Relaxed structures from a DFT study of these cases:
- Au (Fm-3m)
- pseudomorphic Au on Fe(100)

They can include metastable forms and reference structures, such as a clean host or a free molecule. Learned potentials proposed many of the starting structures, and made any amorphous part.

Whole layers (AuFe10, net moment 27.4 μB), relaxed in r2SCAN+rVV10 with the first 2 atoms held:
11
Lattice="2.8548 0 0 0 2.8548 0 0 0 34.8" pbc="T T F"
Fe 0 0 2
Fe 1.427 1.427 3.427
Fe 0 0 4.867
Fe 1.427 1.427 6.299
Fe 0 0 7.729
Fe 1.427 1.427 9.152
Fe 0 0 10.583
Fe 1.427 1.427 12.022
Fe 0 0 13.441
Fe 1.427 1.427 14.887
Au 0 0 16.676

Whole layers (AuFe10, net moment 22.8 μB), relaxed in PBEsol with the first 2 atoms held:
11
Lattice="2.7866 0 0 0 2.7866 0 0 0 33.9686" pbc="T T F"
Fe 0 0 1.952
Fe 1.393 1.393 3.346
Fe 0 0 4.761
Fe 1.393 1.393 6.156
Fe 0 0 7.538
Fe 1.393 1.393 8.943
Fe 0 0 10.322
Fe 1.393 1.393 11.725
Fe 0 0 13.111
Fe 1.393 1.393 14.556
Au 0 0 16.377

Whole layers (AuFe10, net moment 23.4 μB), relaxed in rev-vdW-DF2 with the first 2 atoms held:
11
Lattice="2.8129 0 0 0 2.8129 0 0 0 34.2891" pbc="T T F"
Fe 0 0 1.971
Fe 1.406 1.406 3.377
Fe 2.812 2.812 4.814
Fe 1.406 1.406 6.226
Fe 2.812 2.812 7.622
Fe 1.406 1.406 9.037
Fe 2.812 2.812 10.43
Fe 1.406 1.406 11.849
Fe 2.812 2.812 13.252
Fe 1.406 1.406 14.71
Au 2.812 2.812 16.563

Whole layers (AuFe10, net moment 24.8 μB), relaxed in RPBE with the first 2 atoms held:
11
Lattice="2.8608 0 0 0 2.8608 0 0 0 34.8731" pbc="T T F"
Fe 0 0 2.004
Fe 1.43 1.43 3.435
Fe 0 0 4.91
Fe 1.43 1.43 6.358
Fe 0 0 7.79
Fe 1.43 1.43 9.227
Fe 0 0 10.654
Fe 1.43 1.43 12.106
Fe 0 0 13.545
Fe 1.43 1.43 15.032
Au 0 0 16.916

Whole layers (Au2Fe10, net moment 22.8 μB), relaxed in PBEsol with the first 2 atoms held:
12
Lattice="2.7866 0 0 0 2.7866 0 0 0 33.9686" pbc="T T F"
Fe 0 0 1.952
Fe 1.393 1.393 3.346
Fe 0 0 4.761
Fe 1.393 1.393 6.156
Fe 0 0 7.54
Fe 1.393 1.393 8.942
Fe 0 0 10.324
Fe 1.393 1.393 11.726
Fe 0 0 13.123
Fe 1.393 1.393 14.55
Au 0 0 16.394
Au 1.393 1.393 18.546

Whole layers (Au2Fe10, net moment 23.4 μB), relaxed in rev-vdW-DF2 with the first 2 atoms held:
12
Lattice="2.8129 0 0 0 2.8129 0 0 0 34.2891" pbc="T T F"
Fe 0 0 1.971
Fe 1.406 1.406 3.377
Fe 0 0 4.813
Fe 1.406 1.406 6.225
Fe 0 0 7.621
Fe 1.406 1.406 9.034
Fe 0 0 10.429
Fe 1.406 1.406 11.847
Fe 0 0 13.26
Fe 1.406 1.406 14.7
Au 0 0 16.564
Au 1.406 1.406 18.766

Whole layers (Au2Fe10, net moment 24.9 μB), relaxed in RPBE with the first 2 atoms held:
12
Lattice="2.8608 0 0 0 2.8608 0 0 0 34.8731" pbc="T T F"
Fe 0 0 2.004
Fe 1.43 1.43 3.435
Fe 0 0 4.911
Fe 1.43 1.43 6.358
Fe 0 0 7.792
Fe 1.43 1.43 9.229
Fe 0 0 10.662
Fe 1.43 1.43 12.119
Fe 0 0 13.569
Fe 1.43 1.43 15.06
Au 0 0 16.948
Au 1.43 1.43 19.182

Whole layers (Au2Fe10, net moment 27.5 μB), relaxed in r2SCAN+rVV10 with the first 2 atoms held:
12
Lattice="2.8548 0 0 0 2.8548 0 0 0 34.8" pbc="T T F"
Fe 0 0 2
Fe 1.427 1.427 3.427
Fe 0 0 4.867
Fe 1.427 1.427 6.298
Fe 0 0 7.728
Fe 1.427 1.427 9.15
Fe 0 0 10.582
Fe 1.427 1.427 12.016
Fe 0 0 13.443
Fe 1.427 1.427 14.895
Au 0 0 16.688
Au 1.427 1.427 18.801

Whole layers (Au3Fe10, net moment 22.7 μB), relaxed in PBEsol with the first 2 atoms held:
13
Lattice="2.7866 0 0 0 2.7866 0 0 0 33.9686" pbc="T T F"
Fe 0 0 1.952
Fe 1.393 1.393 3.346
Fe 0 0 4.762
Fe 1.393 1.393 6.156
Fe 0 0 7.54
Fe 1.393 1.393 8.942
Fe 0 0 10.323
Fe 1.393 1.393 11.725
Fe 0 0 13.122
Fe 1.393 1.393 14.552
Au 0 0 16.394
Au 1.393 1.393 18.572
Au 0 0 20.71

Whole layers (Au3Fe10, net moment 23.4 μB), relaxed in rev-vdW-DF2 with the first 2 atoms held:
13
Lattice="2.8129 0 0 0 2.8129 0 0 0 34.2891" pbc="T T F"
Fe 0 0 1.971
Fe 1.406 1.406 3.377
Fe 0 0 4.815
Fe 1.407 1.407 6.227
Fe 0 0 7.624
Fe 1.407 1.407 9.037
Fe 0 0 10.433
Fe 1.407 1.407 11.851
Fe 0 0 13.265
Fe 1.407 1.407 14.708
Au 0 0 16.573
Au 1.407 1.407 18.788
Au 0 0 20.976

Whole layers (Au3Fe10, net moment 24.8 μB), relaxed in RPBE with the first 2 atoms held:
13
Lattice="2.8608 0 0 0 2.8608 0 0 0 34.8731" pbc="T T F"
Fe 0 0 2.004
Fe 1.43 1.43 3.435
Fe 0 0 4.911
Fe 1.43 1.43 6.359
Fe 0 0 7.793
Fe 1.43 1.43 9.228
Fe 0 0 10.661
Fe 1.43 1.43 12.114
Fe 0 0 13.566
Fe 1.43 1.43 15.049
Au 0 0 16.938
Au 1.43 1.43 19.186
Au 0 0 21.403

Whole layers (Au3Fe10, net moment 27.3 μB), relaxed in r2SCAN+rVV10 with the first 2 atoms held:
13
Lattice="2.8548 0 0 0 2.8548 0 0 0 34.8" pbc="T T F"
Fe 0 0 2
Fe 1.427 1.427 3.427
Fe 0 0 4.865
Fe 1.427 1.427 6.295
Fe 0 0 7.724
Fe 1.427 1.427 9.145
Fe 0 0 10.573
Fe 1.427 1.427 12.005
Fe 0 0 13.433
Fe 1.427 1.427 14.858
Au 0 0 16.645
Au 1.427 1.427 18.77
Au 0 0 20.863

Whole layers (AuFe10, net moment 27.9 μB), relaxed in r2SCAN+rVV10 with the first 2 atoms held:
11
Lattice="2.8548 0 0 0 2.8548 0 0 0 34.8" pbc="T T F"
Fe 0 0 2
Fe 1.427 1.427 3.427
Fe 0 0 4.864
Fe 1.428 1.428 6.295
Fe 0.001 0.001 7.719
Fe 1.428 1.429 9.14
Fe 0.001 0.002 10.578
Fe 1.429 1.43 12.004
Fe 0.002 0.004 13.416
Au 1.43 1.424 15.226
Fe 0.004 0.085 17.064

Whole layers (AuFe10, net moment 17.5 μB), relaxed in PBEsol with the first 2 atoms held:
11
Lattice="2.7866 0 0 0 2.7866 0 0 0 33.9686" pbc="T T F"
Fe 0 0 1.952
Fe 1.393 1.393 3.346
Fe 0 0 4.765
Fe 1.393 1.393 6.15
Fe 0 2.786 7.543
Fe 1.393 1.393 8.934
Fe 0 2.786 10.322
Fe 1.393 1.392 11.726
Fe 0 2.786 13.13
Au 1.393 1.392 15.009
Fe 0 2.786 16.841

Whole layers (AuFe10, net moment 18.1 μB), relaxed in rev-vdW-DF2 with the first 2 atoms held:
11
Lattice="2.8129 0 0 0 2.8129 0 0 0 34.2891" pbc="T T F"
Fe 0 0 1.971
Fe 1.406 1.406 3.377
Fe 0 0 4.817
Fe 1.406 1.407 6.221
Fe 0 0 7.626
Fe 1.406 1.407 9.029
Fe 0 0 10.435
Fe 1.406 1.407 11.856
Fe 0 0 13.276
Au 1.406 1.407 15.178
Fe 0 0 17.04

Whole layers (AuFe10, net moment 19.6 μB), relaxed in RPBE with the first 2 atoms held:
11
Lattice="2.8608 0 0 0 2.8608 0 0 0 34.8731" pbc="T T F"
Fe 0 0 2.004
Fe 1.43 1.43 3.435
Fe 0 0 4.911
Fe 1.43 1.43 6.36
Fe 0 0 7.798
Fe 1.43 1.43 9.236
Fe 0 2.86 10.69
Fe 1.43 1.43 12.144
Fe 0 2.86 13.618
Au 1.43 1.43 15.549
Fe 0 2.861 17.436
